Relaxed structures: BaSb on amorphous SiO2

The learned potential PET-MAD made the oxide and the electrode by melting and quenching. DFT then relaxed the atoms toward forces of 0.1 eV/Å.

A periodic stack of oxide and electrode (Ba13O68Sb13Si34), relaxed in r2SCAN:
128
Lattice="10.5 0 0 0 10.5 0 0 0 24.7894" pbc="T T T"
Si 5.265 1.292 0.138
O 3.659 7.741 0.09
O 4.977 10.194 0.218
O 3.845 2.031 0.256
O 1.613 5.873 0.348
Si 2.064 7.436 0.303
O 8.117 3.52 0.507
O 6.288 7.919 0.485
Si 4.839 8.657 0.723
O 8.654 9.176 0.666
Si 2.611 2.718 1.004
O 6.329 1.689 1.292
Si 7.628 8.153 1.378
O 1.573 8.352 1.556
Si 7.679 2.489 1.705
O 8.462 6.795 1.811
O 1.79 1.624 1.861
O 3.215 3.827 2.026
O 8.877 1.418 2.056
O 4.535 8.711 2.308
O 7.107 8.666 2.822
O 10.326 9.696 2.948
Si 1.33 8.996 3.036
O 7.289 3.294 3.081
Si 9.543 0.594 3.307
Si 1.779 1.334 3.45
Si 8.584 6.52 3.395
Si 5.62 8.944 3.484
Si 3.343 3.856 3.637
O 2.229 10.27 3.577
O 5.787 10.493 3.875
O 0.24 1.512 3.992
O 9.56 5.29 3.987
O 1.742 7.776 4.04
O 4.885 3.891 4.102
O 2.561 5.175 4.141
O 7.146 6.305 4.128
O 2.696 2.447 4.195
Si 6.366 3.34 4.426
O 9.398 7.603 4.382
O 8.428 0.485 4.463
O 5.148 8.062 4.712
Si 6.879 0.404 5.031
Si 2.222 6.53 4.967
O 6.374 1.953 5.233
Si 9.873 6.314 5.292
O 7.011 4.258 5.603
Si 7.139 5.865 5.706
O 0.86 6.183 5.864
O 3.387 6.799 6.035
Si 4.795 7.81 6.333
O 8.67 6.035 6.377
O 6.756 10.096 6.352
Ba 9.533 2.691 6.637
O 6.03 6.574 6.62
Ba 4.757 0.66 7.577
Ba 2.711 5.705 8.595
Sb 1.814 2.38 8.695
Sb 7.39 2.342 9.295
Ba 7.226 6.787 9.491
Ba 10.012 0.087 9.931
Sb 0.176 7.259 10.128
Sb 6.511 10.252 10.363
Ba 10.174 4.011 11.37
Ba 4.694 2.598 11.609
Sb 4.487 6.058 11.6
Ba 2.952 9.157 12.088
Sb 6.996 5.156 12.614
Sb 0.545 1.042 13.145
Sb 6.947 10.184 13.16
Ba 9.42 7.786 13.325
Sb 4.752 0.49 14.636
Ba 5.573 7.286 14.841
Ba 7.904 2.529 14.92
Sb 0.299 5.132 14.985
Sb 1.962 7.694 15.144
Sb 0.301 10.087 15.574
Ba 2.308 2.404 15.777
Sb 8.415 5.659 16.535
Ba 0.47 7.001 18.045
O 3.145 2.06 18.814
O 4.415 4.569 18.778
O 3.033 9.719 18.776
O 4.72 7.354 18.936
O 7.677 0.407 18.973
O 5.636 2.287 19.335
O 9.803 9.162 19.292
Si 4.29 8.868 19.438
O 5.398 10.069 19.441
Si 4.237 3.104 19.508
Si 2.74 0.649 19.558
Si 6.314 0.887 19.747
Si 4.7 5.898 19.734
O 1.136 0.695 19.782
Si 8.408 9.819 19.927
Si 0.184 10.066 20.402
O 7.359 8.785 20.612
O 6.008 5.497 20.671
O 3.403 5.925 20.746
O 3.542 0.644 20.997
O 3.708 3.395 21.029
O 3.817 8.592 20.976
O 9.315 0.153 21.052
O 6.848 1.125 21.271
O 0.967 9.091 21.41
Si 3.399 4.759 21.898
Si 3.935 9.871 21.971
Si 6.739 8.658 22.136
Si 6.091 5.671 22.328
O 5.508 9.733 22.443
O 6.036 7.269 22.459
O 8.237 2.914 22.69
O 1.989 4.803 22.688
Si 7.262 1.624 22.753
O 4.692 5.014 22.876
O 8.107 8.733 23.002
Si 1.251 9.281 23.003
O 2.758 9.925 23.11
O 7.374 5.196 23.222
O 5.851 1.853 23.521
O 1.316 7.856 23.718
O 10.469 10.033 23.671
O 8.073 0.644 23.759
Si 8.46 4.097 23.788
O 9.999 4.68 23.793
Si 8.883 9.778 23.963
Si 1.118 4.717 24.076
O 1.549 3.322 24.757

A periodic stack of oxide and electrode (Ba13O68Sb13Si34), relaxed in r2SCAN:
128
Lattice="10.5 0 0 0 10.5 0 0 0 25.7072" pbc="T T T"
O 3.747 0.549 0.16
O 1.536 6.437 0.18
O 2.867 4.147 0.645
O 5.415 9.088 0.894
Si 6.835 8.342 1.035
O 10.2 8.126 1.222
O 7.973 9.411 1.429
Si 4.391 10.239 1.379
Si 0.652 6.844 1.487
O 10.287 5.51 1.839
O 1.797 1.93 1.913
O 10.161 0.205 2.023
O 3.14 9.439 2.036
Si 2.64 3.341 2.067
Si 9.431 9.261 2.106
O 6.695 7.167 2.176
O 5.176 0.815 2.279
Si 0.423 1.476 2.693
O 10.048 2.87 2.74
O 1.604 7.343 2.714
O 4.022 3.053 2.827
O 4.159 7.133 2.944
O 1.733 4.281 3.025
Si 0.111 4.39 2.985
Si 2.927 8.195 3.047
Si 5.664 7.491 3.384
Si 4.878 1.837 3.5
O 9.215 8.701 3.626
O 5.811 9.121 3.721
O 6.217 2.45 4.137
O 0.771 0.927 4.184
O 10.099 5.032 4.341
O 2.888 8.887 4.512
O 3.962 0.974 4.556
O 7.553 4.686 5.005
O 5.957 7.139 4.972
Si 9.061 8.567 5.233
Si 6.056 8.765 5.321
Si 3.486 10.151 5.355
Si 6.888 3.204 5.457
Si 8.983 5.296 5.468
Si 0.625 0.458 5.729
O 9.103 6.98 5.705
O 7.583 9.147 5.767
O 8.22 2.325 5.894
O 10.182 9.588 5.863
O 4.854 9.547 6.123
O 2.177 0.093 6.261
O 0.119 1.696 6.635
O 5.834 3.29 6.619
O 9.49 4.474 6.79
Si 9.253 2.737 7.181
Ba 7.396 0.07 8.379
Ba 5.167 3.96 8.843
Ba 9.766 6.525 8.757
Ba 1.756 1.452 9.014
Sb 6.377 7.146 9.081
Sb 1.781 4.654 10.271
Sb 10.168 9.722 10.295
Sb 4.863 0.754 10.592
Ba 3.095 8.055 10.696
Sb 7.386 5.338 11.211
Ba 7.047 8.716 12.023
Sb 10.209 5.674 12.067
Ba 9.385 2.245 12.355
Ba 3.999 3.353 12.891
Ba 0.302 8.854 13.624
Sb 3.126 6.812 14.027
Sb 7.441 4.41 14.557
Sb 1.597 1.612 14.739
Sb 7.571 0.221 14.773
Sb 7.788 7.713 15.406
Ba 4.262 10.017 15.393
Ba 0.278 4.731 15.598
Sb 7.567 2.432 16.576
Sb 2.151 7.561 16.643
Ba 5.208 5.826 16.684
Ba 10.151 10.26 16.959
O 0.361 3.719 18.406
O 2.598 2.583 19.293
O 6.141 6.068 19.414
O 5.035 1.292 19.486
Si 1.003 2.608 19.488
O 0.452 1.052 19.58
O 8.679 4.748 19.574
O 0.099 8.852 19.637
Si 10.291 4.642 19.681
Si 4.039 2.517 19.995
O 4.753 3.956 19.989
O 0.339 6.146 20.006
Si 7.635 5.857 20.13
O 8.469 7.239 20.217
Si 10.07 7.509 20.439
Si 0.319 10.226 20.544
O 0.445 3.546 20.732
Si 5.406 5.249 20.696
Si 4.983 0.644 21.003
O 4.265 9.696 21.1
O 6.878 5.177 21.446
O 1.649 10.023 21.431
O 9.439 10.253 21.423
O 3.934 1.853 21.498
O 4.291 5.876 21.652
O 6.349 0.712 21.862
O 10.226 7.892 22.034
Si 3.004 9.449 22.119
O 2.899 7.884 22.516
Si 9.272 9.105 22.606
O 7.832 8.392 22.807
O 0.033 1.982 22.966
Si 3.949 6.734 22.997
O 5.339 7.458 23.434
O 3.341 10.273 23.447
Si 6.463 0.852 23.491
O 7.933 1.449 23.869
Si 6.625 8.322 23.899
O 9.686 9.994 23.914
Si 9.533 1.138 24.003
O 5.167 1.688 24.007
O 3.303 5.749 24.126
O 6.26 9.881 24.128
O 2.464 2.092 24.216
Si 0.933 2.594 24.235
Si 3.688 1.057 24.363
O 1.085 4.203 24.442
Si 2.219 5.128 25.204
O 10.358 1.822 25.275
O 7.159 7.693 25.291

A periodic stack of oxide and electrode (Ba13O68Sb13Si34), relaxed in r2SCAN:
128
Lattice="10.5 0 0 0 10.5 0 0 0 25.9733" pbc="T T T"
O 3.367 6.56 0.012
O 3.745 2.024 0.104
Si 2.818 5.093 0.391
O 0.513 1.877 0.484
Si 1.441 9.334 0.489
Si 0.169 6.474 0.812
O 1.283 5.294 0.902
O 0.905 7.893 0.905
O 3.678 4.231 1.493
O 6.129 7.983 1.504
Si 3.709 2.59 1.642
O 1.412 10.297 1.784
Si 1 1.36 1.957
O 9.574 6.468 1.988
O 4.925 1.889 2.445
O 2.314 2.191 2.372
O 6.731 10.396 2.6
Si 6.565 8.771 2.852
O 10.326 1.519 3.07
Si 6.001 1.127 3.4
O 8.012 8.16 3.37
Si 9.174 7.003 3.458
O 5.266 8.573 3.823
O 6.959 2.354 3.922
O 8.547 5.716 4.213
O 0.073 7.353 4.27
Si 10.239 2.018 4.617
O 10.243 3.642 4.599
O 3.047 10.288 4.59
O 5.505 0.385 4.776
Si 4.5 9.569 4.884
O 3.612 2.29 5.078
O 4.675 4.756 5.242
Si 9.323 4.794 5.281
O 2.147 5.641 5.339
O 1.024 1.374 5.357
O 8.838 1.61 5.447
Si 7.469 2.585 5.451
Si 2.645 1.055 5.584
Si 0.914 6.718 5.564
Si 4.58 3.256 5.931
O 8.107 3.992 6.029
O 10.235 5.743 6.229
O 4.296 8.737 6.235
O 6.051 2.599 6.329
Si 3.468 5.314 6.255
O 1.607 7.943 6.359
O 2.825 0.761 7.128
O 3.616 3.868 7.145
O 3.649 6.507 7.303
Si 3.143 8.14 7.335
Ba 0.451 10.087 7.748
Ba 8.26 4.556 9.061
Ba 3.767 1.737 9.479
Sb 0.431 2.47 9.592
Sb 9.615 7.633 9.601
Ba 2.117 6.15 10.358
Sb 5.327 4.631 10.948
Ba 9.188 0.037 11.809
Sb 0.025 3.651 12.139
Sb 5.866 9.109 12.131
Sb 7.3 3.221 12.473
Ba 8.261 6.647 12.555
Sb 3.279 3.455 12.689
Sb 1.069 8.025 13.034
Ba 3.31 10.492 14.043
Ba 4.621 6.512 14.055
Sb 0.274 2.02 14.432
Sb 6.886 9.399 14.75
Ba 0.863 5.428 15.239
Ba 7.55 2.21 15.884
Sb 7.649 6.772 16
Ba 10.126 9.321 16.092
Sb 2.818 7.979 16.958
O 9.066 0.711 17.539
Ba 5.354 6.359 18.507
Sb 5.364 2.852 18.645
Ba 3.16 0.175 18.985
Si 9.386 0.886 19.066
O 10.2 2.32 19.298
O 0.004 10.193 19.564
O 0.249 7.433 19.867
O 0.806 4.688 20.024
O 8.103 0.879 20.068
Si 6.54 1.403 20.271
O 5.632 10.431 20.349
Si 0.082 3.282 20.51
Si 0.093 8.909 20.567
Si 0.815 6.163 20.726
O 2.306 6.587 21.266
O 9.312 3.749 21.438
O 4.045 8.608 21.351
O 9.205 8.896 21.366
O 1.044 2.409 21.523
O 1.442 9.046 21.532
Si 5.332 9.561 21.688
O 6.528 1.859 21.886
O 10.337 6.071 22.03
Si 2.652 8.011 21.98
O 6.625 8.64 22.024
Si 8.155 8.858 22.564
Si 9.705 4.726 22.686
O 4.9 0.089 22.868
Si 0.912 2.493 23.146
Si 5.676 1.511 23.201
O 8.219 10.241 23.379
O 0.413 3.999 23.499
O 4.703 2.722 23.639
O 8.456 5.087 23.64
O 8.547 7.673 23.552
O 2.854 7.801 23.576
O 10.321 1.511 23.807
O 2.28 2.037 23.836
O 6.493 1.226 24.572
Si 8.508 6.431 24.558
Si 3.455 2.764 24.659
Si 7.65 0.154 24.842
O 5.131 8.066 24.924
O 2.956 4.265 24.975
Si 3.542 7.873 25.059
Si 10.3 0.956 25.321
O 0.489 9.988 25.325
O 9.884 6.347 25.386
O 7.233 6.62 25.526
O 7.261 9.306 25.61
O 8.76 0.86 25.756
O 2.924 9.142 25.848
Si 6.418 7.976 25.898

A periodic stack of oxide and electrode (Ba13O68Sb13Si34), relaxed in r2SCAN:
128
Lattice="10.5 0 0 0 10.5 0 0 0 24.6782" pbc="T T T"
Si 1.325 1.836 0.095
O 3.347 8.25 0.216
Si 7.311 3.621 0.435
O 5.99 4.56 0.463
O 10.486 2.424 0.81
O 8.642 4.39 0.95
Si 4.501 4.959 0.921
O 7.951 8.198 0.959
O 2.533 1.761 1.152
O 7.105 2.385 1.467
O 0.671 4.883 1.499
Si 9.994 3.763 1.567
O 4.463 6.381 1.716
Si 3.424 7.632 1.729
O 3.94 3.857 1.958
O 1.977 7.072 2.204
O 4.865 1.389 2.264
Si 3.542 2.316 2.265
Si 8.813 8.198 2.317
O 9.808 6.927 2.45
O 9.708 9.535 2.426
Si 0.713 6.139 2.523
Si 6.336 1.833 2.774
O 3.902 8.747 2.79
O 9.736 3.506 3.158
O 7.198 0.627 3.447
O 0.645 0.981 3.451
O 7.761 8.227 3.556
O 2.877 2.343 3.739
Si 10.412 10.077 3.768
O 6.114 2.952 3.959
O 0.859 5.417 4.01
O 7.119 5.672 3.989
Si 4.268 8.847 4.378
O 0.874 8.993 4.433
Si 10.432 4.121 4.487
Si 6.935 7.233 4.489
Si 1.636 1.677 4.55
O 5.396 7.663 4.636
O 4.767 10.304 4.793
Si 7.842 0.498 4.945
O 9.287 10.325 4.933
O 0.868 2.997 5.18
O 3.062 8.396 5.352
O 7.963 2.015 5.526
Si 6.52 2.77 5.538
O 9.271 4.691 5.459
Si 7.783 5.278 5.458
Ba 3.322 5.621 5.504
O 2.065 0.527 5.579
Si 1.706 9.349 5.898
O 7.659 6.86 5.958
O 6.95 10.175 6.028
O 6.767 4.241 6.192
Si 5.355 0.181 6.314
O 5.451 1.845 6.298
O 4.637 10.007 7.504
Ba 9.226 9.107 7.895
Sb 1.233 5.516 8.166
Sb 4.044 5.465 8.693
Ba 3.051 8.874 9.146
Sb 10.398 1.516 9.835
Ba 7.851 3.976 10.006
Sb 10.28 6.82 10.22
Sb 7.831 0.394 10.443
Ba 2.237 4.34 11.393
Sb 1.865 0.705 11.718
Sb 4.211 7.606 12.182
Ba 7.491 7.591 12.513
Ba 5.201 1.091 12.638
Sb 6.926 4.14 13.21
Ba 1.118 7.974 13.429
Ba 9.378 1.711 13.499
Sb 2.271 2.187 14.394
Sb 0.827 4.599 14.607
Sb 4.206 8.952 14.779
Ba 4.455 5.209 15.242
Sb 9.005 9.075 15.239
Sb 6.478 8.368 16.339
Ba 8.424 5.46 16.42
Ba 1.396 10.278 17.013
O 6.123 4.606 17.237
Si 3.112 3.423 17.889
O 2.057 2.042 18.297
Si 5.981 3.866 18.625
O 7.229 2.766 18.764
O 9.927 2.863 18.936
O 4.481 3.232 18.888
O 1.848 4.265 19.004
Si 1.03 2.861 19.281
O 0.699 10.199 19.351
O 8.702 0.635 19.64
Si 8.519 2.23 19.573
O 8.469 6.285 19.657
Ba 2.528 6.506 19.811
Si 9.883 7.223 19.799
O 6.164 4.954 19.879
Si 9.894 10.163 20.237
O 9.27 8.659 20.398
Si 7.231 5.9 20.625
O 1.122 2.517 20.878
O 8.304 2.716 21.101
O 6.439 7.25 21.137
O 0.096 6.612 21.307
O 10.187 0.208 21.795
O 2.114 4.656 21.976
O 7.799 5.162 21.962
Si 1.055 3.406 22.203
Si 8.452 3.726 22.318
O 4.668 8.954 22.409
Si 6.085 8.063 22.466
O 10.055 3.878 22.596
O 3.099 6.909 22.55
Si 0.116 7.136 22.833
O 0.833 8.601 22.899
O 7.234 8.957 23.11
Si 0.145 10.048 23.177
Si 2.422 5.599 23.259
O 1.717 2.796 23.54
O 9.165 7.248 23.53
Si 4.025 7.884 23.475
O 7.654 3.139 23.611
O 5.458 7.093 23.663
O 1.006 6.146 23.793
O 1.153 0.396 24.101
Si 8.411 8.552 24.124
O 9.382 9.821 24.169
O 3.446 5.046 24.361

A periodic stack of oxide and electrode (Ba13O68Sb13Si34), relaxed in r2SCAN:
128
Lattice="10.5 0 0 0 10.5 0 0 0 24.9769" pbc="T T T"
O 1.587 1.924 0.165
Si 0.649 3.26 0.373
O 7.486 10.068 0.374
O 4.825 8.195 0.458
O 1.176 4.755 0.666
O 1.075 9.866 0.684
O 0.452 7.282 1.036
Si 5.901 5.312 1.328
O 10.132 2.949 1.6
O 4.39 5.892 1.567
O 7.138 6.402 1.555
Si 4.144 7.498 1.728
Si 1.153 8.589 1.679
Si 7.671 0.011 1.891
O 2.663 8.076 1.982
O 6.711 1.329 2.108
O 9.233 0.316 2.203
O 6.399 4.463 2.67
O 9.14 5.036 2.825
Si 7.628 5.611 2.936
O 7.223 9.265 2.904
Si 9.834 3.592 3.063
O 4.953 7.801 3.114
O 0.417 9.043 3.081
Si 10.256 0.009 3.424
O 4.999 10.433 3.378
Si 5.931 1.289 3.543
O 0.977 1.061 3.669
Si 5.788 9.067 3.669
O 8.828 2.682 3.938
O 0.747 3.658 3.908
O 4.773 2.284 4.135
O 7.411 6.369 4.308
O 7.087 1.081 4.628
O 9.352 0.043 4.798
Si 1.053 2.301 4.774
Si 8.639 1.614 5.208
O 5.837 8.802 5.281
O 2.531 2.341 5.508
Ba 5.266 5.866 5.466
Si 4.104 1.822 5.578
Ba 8.815 8.021 5.701
O 10.365 2.022 5.842
O 3.98 0.22 5.933
O 7.958 2.076 6.644
Si 5.1 9.631 6.591
O 5.116 2.479 6.697
O 6.289 0.099 7.112
Ba 1.115 0.174 7.54
Si 6.537 1.698 7.46
Sb 0.856 7.163 8.042
Sb 4.161 7.895 8.292
Sb 7.015 6.829 8.377
Sb 9.103 8.674 9.158
Ba 3.894 4.144 9.449
Ba 9.505 4.254 9.495
Sb 6.629 2.221 9.868
Sb 1.462 1.908 10.279
Ba 4.194 0.101 11.612
Ba 1.258 7.653 11.641
Ba 9.009 0.765 12
Ba 6.897 6.914 11.968
Sb 4.962 4.178 12.673
Sb 9.774 5.173 12.915
Sb 3.779 6.553 13.73
Ba 1.882 3.067 13.758
Sb 1.016 10.147 14.014
Sb 6.831 9.532 14.233
Sb 5.332 1.684 14.354
Ba 7.598 3.934 15.145
Sb 5.989 7.095 15.543
Ba 9.602 7.753 15.491
Ba 3.644 9.535 15.91
O 9.003 4.565 17.473
O 1.038 3.164 17.783
O 0.874 5.941 17.767
Si 0.11 4.484 18.041
O 2.248 0.688 18.778
O 2.225 8.358 18.824
Si 1.319 2.072 19.016
Si 1.645 6.776 19.016
O 10.324 1.332 19.138
Si 8.478 4.862 19.07
O 9.346 8.873 19.133
O 8.393 6.471 19.23
O 2.764 5.685 19.492
O 9.977 4.39 19.592
O 7.161 4.144 19.653
Si 2.086 9.801 19.689
Si 9.787 10.374 19.719
Si 9.407 7.475 20.019
O 2.076 3.083 20.137
O 0.445 6.966 20.079
O 8.38 0.232 20.409
O 4.586 3.887 20.408
Si 3.03 4.405 20.498
O 0.651 9.888 20.486
Si 6.131 3.596 20.823
O 3.114 9.936 20.937
O 6.486 2.011 21.039
Si 7.789 1.185 21.547
O 8.954 7.405 21.573
O 8.997 2.206 21.966
O 2.779 5.142 21.966
O 6.409 4.323 22.234
O 2.232 7.888 22.211
Si 2.678 9.458 22.433
O 7.53 0.263 22.849
Si 2.957 6.534 22.796
O 4.526 6.908 23.024
Si 9.056 7.019 23.147
O 1.607 10.438 23.183
O 6.461 8.53 23.438
O 3.998 9.484 23.362
Si 9.278 2.409 23.543
O 7.964 5.886 23.561
O 10.448 6.345 23.643
Si 7.111 4.512 23.674
Si 4.948 8.262 23.821
O 8.935 8.494 23.848
O 10.454 3.451 23.886
Si 7.663 9.506 23.865
O 7.933 3.156 24.098
O 9.864 0.991 24.191
O 2.42 6.463 24.326
Si 0.924 0.535 24.538
O 5.987 4.658 24.843
Si 0.942 6.191 24.91

A periodic stack of oxide and electrode (Ba13O68Sb13Si34), relaxed in r2SCAN:
128
Lattice="10.5 0 0 0 10.5 0 0 0 24.0285" pbc="T T T"
Si 6.218 4.955 0.319
O 8.639 2.763 0.479
Si 3.48 6.097 0.463
O 2.612 4.75 0.783
O 4.985 5.776 0.901
O 5.04 9.911 0.875
Si 3.693 0.348 0.952
Si 10.463 7.253 1.035
O 7.629 10.081 0.953
O 0.263 5.665 1.107
O 8.846 7.413 1.097
O 0.577 2.982 1.274
O 3.009 7.36 1.322
O 2.419 9.928 1.304
O 7.401 5.118 1.42
Si 1.226 4.459 1.57
Si 9.592 2.477 1.757
O 3.818 1.48 2.119
Si 8.004 6.451 2.097
Si 2.301 8.552 2.135
O 0.73 8.109 2.198
O 9.46 0.91 2.257
Si 7.979 0.18 2.416
O 7.013 1.462 2.657
O 6.815 7.273 2.811
O 9.102 3.442 2.968
O 1.371 4.463 3.183
O 9.141 6.121 3.196
O 5.316 3.342 3.326
O 3.071 8.87 3.545
Si 4.124 2.187 3.555
O 7.658 9.609 3.62
Si 6.446 2.284 3.917
O 3.094 6.379 4.011
Si 6.954 8.189 4.147
O 2.764 2.569 4.333
O 5.204 1.345 4.559
Si 9.127 3.436 4.584
Si 1.542 3.618 4.56
Si 3.779 7.794 4.564
O 5.383 8.169 4.739
Si 9.319 6.41 4.765
O 7.693 2.648 4.938
O 0.126 2.86 4.951
O 0.371 6.841 5.072
O 8.109 7.479 5.142
Si 1.946 6.334 5.234
O 9.018 4.886 5.37
O 1.833 4.767 5.677
O 2.816 7.603 5.967
Ba 6.039 1.289 7.392
Sb 4.974 4.474 7.526
Ba 8.293 4.803 8.187
Ba 0.262 9.685 8.534
Ba 3.656 7.366 8.669
Sb 3.442 0.281 9.171
Sb 8.748 1.619 9.619
Sb 0.388 6.493 9.77
Ba 2.296 3.486 9.884
Sb 5.461 5.074 10.369
Ba 5.736 1.815 11.539
Sb 2.371 10.46 11.784
Ba 8.627 4.744 11.969
Ba 9.049 9.909 12.599
Ba 2.187 6.992 12.833
Sb 4.66 9.523 13.34
Sb 4.123 4.237 13.376
Sb 8.718 2.211 14.255
Sb 9.232 7.032 14.419
Ba 1.689 1.922 14.716
Ba 5.785 6.677 15.338
Ba 5.623 1.948 15.858
Sb 8.737 4.575 15.888
Sb 3.5 9.513 15.931
Sb 3.364 4.462 16.205
Ba 1.089 6.769 16.834
O 7.159 10.024 18.209
O 9.088 1.348 18.522
O 1.452 1.623 18.679
O 6.289 7.158 18.654
O 6.651 2.185 18.904
O 4.139 2.29 18.933
Si 7.623 0.882 19.076
Si 6.652 8.7 19.084
Si 10.443 1.715 19.328
O 0.951 5.63 19.314
O 5.513 4.608 19.417
Si 5.426 2.993 19.649
Si 2.738 1.957 19.661
Si 6.126 6.037 19.911
O 10.287 3.235 19.951
O 5.62 9.403 20.18
Si 0.995 4.26 20.299
O 7.817 8.507 20.267
O 0.001 0.568 20.449
O 2.329 3.367 20.379
O 2.734 7.172 20.504
O 7.57 5.637 20.565
O 7.576 0.521 20.685
Si 1.258 6.581 20.657
O 3.013 0.809 20.776
O 5.209 6.829 21.009
O 0.287 7.817 20.973
Si 6.955 9.579 21.181
O 5.27 2.712 21.255
O 1.066 5.256 21.617
Si 3.847 7.451 21.655
Si 10.448 0.409 22.034
O 7.627 2.777 22.091
Si 8.105 5.697 22.102
O 3.678 9.032 22.086
Si 2.928 10.488 22.172
Si 9.965 8.13 22.347
O 8.736 7.129 22.389
O 9.438 9.676 22.386
O 1.36 10.326 22.524
O 10.094 1.883 22.61
Si 6.129 2.527 22.618
O 9.213 4.57 22.562
O 6.642 9.199 22.712
Si 8.966 3.004 22.94
O 3.472 6.528 22.931
O 6.776 5.623 22.998
O 6.134 1.066 23.247
O 3.479 0.867 23.443
O 0.426 7.826 23.617
O 5.734 3.484 23.87
Si 6.362 10.17 23.996

A periodic stack of oxide and electrode (Ba13O68Sb13Si34), relaxed in r2SCAN:
128
Lattice="10.5 0 0 0 10.5 0 0 0 25.7909" pbc="T T T"
O 6.821 7.513 0.082
O 5.322 5.338 0.383
Si 3.446 8.471 0.463
Si 5.122 3.787 0.783
O 9.301 3.875 0.838
O 6.619 3.162 0.889
Si 0.181 4.74 0.994
Si 5.836 6.71 1.064
O 7.197 9.944 1.141
O 4.553 7.652 1.316
O 1.497 3.873 1.369
O 2.773 9.512 1.483
Si 8.063 3.184 1.644
O 8.485 1.655 1.916
O 2.5 1.575 2.009
O 4.152 3.689 2.087
O 10.387 5.792 2.191
Si 7.986 0.18 2.342
Si 2.615 3.158 2.291
O 6.682 6.352 2.411
Si 2.566 0.094 2.641
O 9.251 9.744 2.675
O 7.782 3.99 3.037
O 1.216 10.221 3.419
O 7.038 0.341 3.641
Si 7.339 5.447 3.576
Si 10.274 6.285 3.718
O 3.75 0.11 3.756
O 2.309 3.477 3.845
O 0.168 7.832 3.778
Si 10.386 9.404 3.764
O 8.704 6.101 4.226
O 4.712 7.577 4.41
O 0.833 5.508 4.661
O 6.198 5.314 4.76
O 0.002 1.9 4.909
Si 2.069 4.543 5.039
Si 6.778 0.336 5.234
Si 4.855 6.144 5.215
O 9.88 9.84 5.239
Si 3.896 0.429 5.331
O 3.49 5.298 5.325
O 5.367 1.114 5.548
O 6.513 9.27 5.674
Si 5.129 8.429 5.779
Si 9.667 0.811 5.879
O 2.62 1.227 5.92
O 8.053 1.032 5.998
Si 1.207 2.055 6.048
O 3.946 9.494 6.157
O 1.619 3.599 6.295
O 5.268 6.992 6.619
O 0.257 1.169 7.106
Ba 8.027 6.075 7.389
Sb 9.2 8.927 8.644
Ba 2.123 9.827 8.647
Sb 0.499 6.73 8.867
Sb 7.383 7.578 10.385
Ba 3.367 5.372 10.509
Sb 0.997 2.025 10.573
Sb 4.836 8.764 10.59
Ba 7.684 0.861 10.883
Ba 9.511 4.728 11.638
Ba 10.381 9.082 12.061
Sb 5.902 3.531 12.173
Ba 3.6 0.717 12.85
Sb 0.221 1.87 13.33
Sb 2.219 7.082 13.295
Ba 6.21 6.959 13.649
Sb 10.126 6.438 14.68
Ba 7.503 2.249 15.03
Ba 3.119 4.089 15.052
Sb 8.833 9.017 15.058
Sb 4.529 0.646 16.283
Ba 1.881 8.649 16.312
Sb 6.373 5.169 16.605
Ba 6.474 8.468 17.625
Sb 3.909 6.05 17.82
O 10.492 7.851 18.579
Ba 4.99 2.991 18.774
O 0.831 2.42 19.209
O 0.244 5.168 19.396
O 1.573 10.154 19.489
Si 10.274 6.667 19.763
Si 0.511 8.904 19.771
Si 1.523 1.213 20.105
Si 0.221 3.688 20.064
O 9.652 9.629 20.314
O 9.194 3.309 20.401
O 8.745 6.627 20.359
O 2.861 2.014 20.715
O 0.725 7.593 20.787
O 6.654 3.091 21.054
O 6.408 7.74 21.139
O 3.566 7.321 21.216
O 0.547 1.027 21.419
Si 8.195 2.577 21.407
O 8.358 0.994 21.472
O 1.06 3.771 21.47
O 3.515 4.625 21.533
Si 9.711 0.122 21.585
Si 7.725 6.871 21.6
Si 2.581 3.296 21.752
Si 4.972 7.817 21.925
O 7.086 5.503 22.163
Si 3.435 6.073 22.304
Si 6.728 3.989 22.478
O 4.822 9.312 22.506
O 8.484 7.599 22.824
O 8.131 3.241 22.913
O 9.806 9.872 22.986
O 4.815 6.611 23.067
O 2.933 2.779 23.241
O 5.455 3.664 23.376
O 2.246 5.981 23.397
Si 9.521 8.465 23.716
O 4.862 1.071 23.764
O 0.396 7.691 23.94
Si 4.378 2.585 23.95
Si 5.069 9.989 23.951
O 6.593 9.713 24.402
Si 1.401 6.645 24.621
O 4.082 9.342 25.049
O 8.912 8.829 25.172
O 0.541 5.52 25.414
O 4.255 2.953 25.502
Si 7.379 9.008 25.624
O 2.365 7.427 25.66
